Relaxed structures: In0.875Ga0.125As/In0.5Al0.3125Ga0.1875As0.6875Sb0.3125 on InP(001)

Each layer is strained to the substrate's lattice, and an alloy is one quasirandom cell.

Bulk In0.5Al0.3125Ga0.1875As0.6875Sb0.3125, strained in its (001) plane (5 Al, 11 As, 3 Ga, 8 In and 5 Sb atoms), relaxed in r2SCAN+rVV10:
32
Lattice="8.3226 0 0 0 8.3226 0 0 0 12.2774" pbc="T T T"
Ga 4.275 4.302 0.703
In 8.172 4.206 0.789
In 4.176 8.207 0.83
In 8.303 8.27 0.932
Sb 2.183 4.177 2.245
As 6.098 4.305 2.375
As 2.105 8.304 2.404
As 6.213 8.217 2.502
In 6.192 2.13 3.91
Al 6.2 6.227 3.928
In 2.132 2.031 3.979
In 2.107 6.285 4.003
As 8.204 6.157 5.369
As 8.318 2.16 5.485
As 4.272 6.258 5.477
As 4.175 2.052 5.595
Al 0.066 4.21 6.844
Al 4.111 4.19 6.836
Ga 4.201 8.277 6.924
In 8.285 8.271 6.945
As 2.104 4.297 8.247
Sb 6.237 4.171 8.382
As 2.207 8.21 8.355
As 6.116 8.274 8.452
Al 6.197 1.965 9.818
In 2.124 2.123 9.758
Al 2.226 6.219 9.816
Ga 6.131 6.303 9.921
Sb 0.027 6.291 11.287
Sb 8.235 2.024 11.408
As 4.162 6.192 11.396
Sb 4.252 2.148 11.525

A superlattice of the two layers (6 Al, 42 As, 7 Ga, 35 In and 6 Sb atoms), relaxed in r2SCAN:
96
Lattice="8.3226 0 0 0 8.3226 0 0 0 36.9844" pbc="T T T"
In 8.297 4.161 0.745
In 8.272 8.321 0.711
Ga 4.178 4.173 0.782
In 4.188 8.308 0.79
As 2.163 4.167 2.211
As 6.149 4.154 2.25
As 2.047 0.004 2.278
As 6.256 0.007 2.35
In 2.087 2.1 3.85
In 2.083 6.231 3.827
In 6.225 2.107 3.873
In 6.23 6.216 3.853
As 8.312 2.091 5.438
As 0 6.233 5.403
As 4.152 6.245 5.412
As 4.162 2.082 5.454
In 4.181 4.184 7
In 8.298 4.181 7.001
In 4.18 8.303 7.004
In 8.295 8.304 7.006
As 2.087 0.002 8.545
As 2.079 4.164 8.519
As 6.24 4.261 8.618
As 6.226 8.223 8.641
In 2.104 2.099 10.091
In 6.228 2.093 10.098
In 2.097 6.228 10.092
Ga 6.229 6.227 10.104
As 8.233 6.25 11.535
As 0.011 2.069 11.622
As 4.252 6.15 11.603
As 4.162 2.179 11.693
Ga 4.185 4.184 13.112
In 8.317 4.182 13.13
In 4.163 8.303 13.115
In 0.005 8.299 13.164
As 2.194 4.182 14.578
As 6.144 4.165 14.591
As 6.222 0.001 14.687
As 2.11 8.317 14.723
In 2.142 2.135 16.243
In 6.206 2.105 16.198
In 2.137 6.2 16.248
In 6.209 6.223 16.199
As 8.304 2.084 17.734
As 8.31 6.24 17.727
As 4.212 2.167 17.878
As 4.201 6.173 17.863
Ga 4.275 4.179 19.278
In 8.21 4.169 19.289
In 8.291 8.316 19.319
In 4.202 0 19.382
Sb 2.182 4.144 20.796
As 2.065 0.009 20.866
As 6.137 4.253 20.889
As 6.265 8.246 20.995
Al 6.213 6.224 22.393
In 2.106 2.004 22.513
In 6.224 2.118 22.45
In 2.11 6.309 22.472
As 8.21 6.159 23.85
As 4.28 6.264 23.946
As 8.321 2.152 24.036
As 4.176 2.044 24.093
Al 0.069 4.223 25.343
Al 4.114 4.195 25.318
Ga 4.206 8.271 25.416
In 8.286 8.251 25.455
As 2.108 4.299 26.734
As 2.213 8.205 26.848
Sb 6.237 4.176 26.876
As 6.113 8.27 26.947
In 2.119 2.123 28.246
Al 6.198 1.962 28.307
Al 2.224 6.217 28.3
Ga 6.128 6.306 28.418
Sb 0.029 6.31 29.776
Sb 8.232 1.997 29.904
As 4.153 6.194 29.873
Sb 4.25 2.154 30.008
In 8.153 4.206 31.517
Ga 4.269 4.313 31.457
In 4.15 8.203 31.58
In 8.312 8.259 31.742
Sb 2.16 4.189 32.972
As 6.098 4.319 33.115
As 2.126 8.291 33.214
As 6.17 8.194 33.259
In 6.16 2.133 34.615
In 2.147 2.072 34.729
Al 6.177 6.213 34.706
In 2.103 6.24 34.794
As 8.287 2.095 36.143
As 8.181 6.225 36.129
As 4.188 2.178 36.341
As 4.264 6.144 36.278
